Relaxed structures: Al0.6875Ga0.3125P0.625Sb0.375/GaAs on GaAs(001)

Each layer is strained to the substrate's lattice, and an alloy is one quasirandom cell.

Bulk Al0.6875Ga0.3125P0.625Sb0.375, strained in its (001) plane (11 Al, 5 Ga, 10 P and 6 Sb atoms), relaxed in r2SCAN+rVV10:
32
Lattice="7.9917 0 0 0 7.9917 0 0 0 11.5156" pbc="T T T"
Al 4.125 0.01 0.516
Al 4.126 3.986 0.518
Al 7.828 0.18 0.675
Al 7.83 3.82 0.675
Sb 2.03 0.064 2.071
P 5.925 0.06 2.074
Sb 2.033 3.937 2.075
P 5.927 3.94 2.076
Al 5.975 5.998 3.336
Ga 5.857 1.998 3.527
Al 1.984 5.999 3.61
Al 2.189 1.998 3.784
P 4.079 2.001 5.141
Sb 7.953 1.996 5.118
Sb 4.059 5.99 5.116
Sb 7.908 5.996 5.126
Ga 4.03 0.134 6.597
Al 4.024 3.846 6.615
Ga 7.97 3.99 6.747
Ga 7.973 0.005 6.753
P 2.053 0.041 7.996
P 5.951 0.039 8.002
P 2.045 3.95 7.998
P 5.953 3.954 8.002
Ga 5.867 5.994 9.227
Al 2.162 5.993 9.27
Al 2.008 1.996 9.401
Al 5.98 1.997 9.353
P 4.033 1.998 10.707
P 7.945 1.998 10.694
P 4.047 5.993 10.714
Sb 7.965 5.998 10.736

A superlattice of the two layers (18 Al, 24 As, 30 Ga, 13 P and 11 Sb atoms), relaxed in r2SCAN:
96
Lattice="7.9917 0 0 0 7.9917 0 0 0 34.2226" pbc="T T T"
Al 4.139 0.005 0.633
Al 4.14 3.993 0.635
Al 7.824 0.043 0.678
Al 7.826 3.957 0.681
Sb 2.006 0.046 2.105
P 5.961 0.037 2.132
Sb 2.009 3.956 2.11
P 5.962 3.964 2.135
Al 5.979 5.998 3.396
Ga 5.903 1.999 3.55
Al 1.987 6 3.656
Al 2.176 1.998 3.787
P 4.086 2.002 5.12
Sb 7.971 1.995 5.149
Sb 4.057 5.99 5.146
Sb 7.913 5.996 5.162
Ga 4.036 0.145 6.592
Al 4.026 3.837 6.61
Ga 7.979 0.006 6.77
Ga 7.974 3.989 6.763
P 2.061 0.044 7.988
P 5.951 0.042 7.995
P 2.051 3.946 7.989
P 5.951 3.95 7.993
Al 2.166 5.993 9.242
Ga 5.872 5.993 9.206
Al 5.979 1.997 9.332
Al 2.011 1.994 9.378
P 4.031 1.997 10.667
P 7.948 1.995 10.651
P 4.047 5.992 10.674
Sb 7.974 5.996 10.705
Al 4.119 0.008 11.975
Al 4.119 3.986 11.975
Al 7.831 0.184 12.142
Al 7.832 3.812 12.137
Sb 2.034 0.068 13.529
P 5.919 0.062 13.513
Sb 2.033 3.928 13.528
P 5.921 3.933 13.512
Al 5.973 5.993 14.741
Ga 5.841 1.998 14.959
Al 1.969 5.994 15.043
Al 2.207 1.999 15.239
Sb 7.943 1.998 16.514
Sb 4.062 5.993 16.512
Sb 7.882 5.994 16.528
P 4.093 1.998 16.596
Ga 4.043 0.108 18.015
Ga 4.043 3.888 18.016
Ga 7.945 0.01 18.127
Ga 7.945 3.986 18.128
As 2.023 0.023 19.425
As 2.023 3.973 19.425
As 5.964 0.023 19.517
As 5.964 3.973 19.517
Ga 2.029 5.994 20.82
Ga 1.998 1.998 20.864
Ga 5.989 1.998 20.927
Ga 5.962 5.994 20.879
As 0.012 5.994 22.229
As 0.012 1.998 22.283
As 3.979 1.998 22.293
As 3.981 5.994 22.285
Ga 3.989 -0.001 23.682
Ga 0.004 4.007 23.662
Ga 3.989 3.997 23.683
Ga 0.004 7.981 23.662
As 1.992 4 25.073
As 5.997 4 25.072
As 1.992 7.989 25.073
As 5.997 7.989 25.072
Ga 1.994 1.998 26.464
Ga 5.994 1.999 26.476
Ga 1.994 5.994 26.466
Ga 5.993 5.994 26.479
As 0.009 1.999 27.872
As 3.983 1.999 27.877
As 0.009 5.995 27.871
As 3.982 5.995 27.869
Ga 0.014 0 29.268
Ga 0.013 3.998 29.268
Ga 3.975 4.004 29.275
Ga 3.976 7.986 29.275
As 5.995 4.005 30.63
As 5.995 7.985 30.631
As 1.989 4.004 30.713
As 1.989 7.985 30.714
Ga 5.988 1.999 31.997
Ga 6.01 5.994 32.03
Ga 1.995 1.999 32.115
Ga 1.978 5.995 32.148
As 4.05 2 33.456
As 7.926 2.001 33.457
As 4.053 5.995 33.471
As 7.927 5.995 33.536
